Relaxed crystal structures

RbCuMnS2 (I-4m2), relaxed in r2SCAN:
{"group": "I-4m2", "cell": {"a": 3.96, "c": 13.674}, "sites": [["Rb", "2a", 0, 0, 0], ["Cu", "2c", 0, 0.5, 0.25], ["Mn", "2d", 0, 0.5, 0.75], ["S", "4e", 0, 0, 0.3491]]}

KMnAlAs2 (I-4m2), relaxed in r2SCAN:
{"group": "I-4m2", "cell": {"a": 4.086, "c": 14.294}, "sites": [["K", "2a", 0, 0, 0], ["Al", "2c", 0, 0.5, 0.25], ["Mn", "2d", 0, 0.5, 0.75], ["As", "4e", 0, 0, 0.3554]]}

BaMnZnAs2 (I-4m2), relaxed in r2SCAN:
{"group": "I-4m2", "cell": {"a": 4.134, "c": 13.597}, "sites": [["Ba", "2a", 0, 0, 0], ["Zn", "2c", 0, 0.5, 0.25], ["Mn", "2d", 0, 0.5, 0.75], ["As", "4e", 0, 0, 0.3608]]}

MnZn2As2 (P-4m2), relaxed in r2SCAN:
{"group": "P-4m2", "cell": {"a": 4.101, "c": 6.044}, "sites": [["Mn", "1a", 0, 0, 0], ["Zn", "1c", 0.5, 0.5, 0.5], ["Zn", "1d", 0, 0, 0.5], ["As", "2g", 0, 0.5, 0.2512]]}

LiMnAlAs2 (P-4m2), relaxed in r2SCAN:
{"group": "P-4m2", "cell": {"a": 4.117, "c": 5.972}, "sites": [["Mn", "1a", 0, 0, 0], ["Al", "1c", 0.5, 0.5, 0.5], ["Li", "1d", 0, 0, 0.5], ["As", "2g", 0, 0.5, 0.2562]]}

LiMnAlAs2 (P-4m2), relaxed in r2SCAN:
{"group": "P-4m2", "cell": {"a": 4.1, "c": 6.299}, "sites": [["Mn", "1a", 0, 0, 0], ["Al", "1b", 0.5, 0.5, 0], ["Li", "1d", 0, 0, 0.5], ["As", "2g", 0, 0.5, 0.236]]}

NaMnAlAs2 (P-4m2), relaxed in r2SCAN:
{"group": "P-4m2", "cell": {"a": 4.135, "c": 7.119}, "sites": [["Mn", "1a", 0, 0, 0], ["Al", "1b", 0.5, 0.5, 0], ["Na", "1d", 0, 0, 0.5], ["As", "2g", 0, 0.5, 0.2062]]}

NaMnAlAs2 (Pmm2), relaxed in r2SCAN:
{"group": "Pmm2", "cell": {"a": 4.048, "b": 4.098, "c": 7.225}, "sites": [["Mn", "1a", 0, 0, 0], ["Al", "1d", 0.5, 0.5, -0.0066], ["As", "1b", 0, 0.5, 0.2123], ["As", "1c", 0.5, 0, 0.7941], ["Na", "1c", 0.5, 0, 0.3943]]}

LiMnGaAs2 (P-4m2), relaxed in r2SCAN:
{"group": "P-4m2", "cell": {"a": 4.097, "c": 6.017}, "sites": [["Mn", "1a", 0, 0, 0], ["Ga", "1c", 0.5, 0.5, 0.5], ["Li", "1d", 0, 0, 0.5], ["As", "2g", 0, 0.5, 0.2522]]}

LiMnAlSb2 (P-4m2), relaxed in r2SCAN:
{"group": "P-4m2", "cell": {"a": 4.341, "c": 6.902}, "sites": [["Mn", "1a", 0, 0, 0], ["Al", "1b", 0.5, 0.5, 0], ["Li", "1d", 0, 0, 0.5], ["Sb", "2g", 0, 0.5, 0.2427]]}

BaMnBeAs2 (I-4m2), relaxed in r2SCAN:
{"group": "I-4m2", "cell": {"a": 4.013, "c": 13.463}, "sites": [["Ba", "2a", 0, 0, 0], ["Be", "2c", 0, 0.5, 0.25], ["Mn", "2d", 0, 0.5, 0.75], ["As", "4e", 0, 0, 0.3557]]}

NaMnAlAs2 (I-4m2), relaxed in r2SCAN:
{"group": "I-4m2", "cell": {"a": 4.023, "c": 13.558}, "sites": [["Na", "2a", 0, 0, 0], ["Al", "2c", 0, 0.5, 0.25], ["Mn", "2d", 0, 0.5, 0.75], ["As", "4e", 0, 0, 0.3634]]}

LiMnAlAs2 (P-4m2), relaxed in r2SCAN:
{"group": "P-4m2", "cell": {"a": 4.066, "c": 6.525}, "sites": [["Mn", "1a", 0, 0, 0], ["Al", "1b", 0.5, 0.5, 0], ["Li", "1c", 0.5, 0.5, 0.5], ["As", "2g", 0, 0.5, 0.2302]]}

KMnGaAs2 (I-4m2), relaxed in r2SCAN:
{"group": "I-4m2", "cell": {"a": 4.074, "c": 14.347}, "sites": [["K", "2a", 0, 0, 0], ["Ga", "2c", 0, 0.5, 0.25], ["Mn", "2d", 0, 0.5, 0.75], ["As", "4e", 0, 0, 0.3572]]}
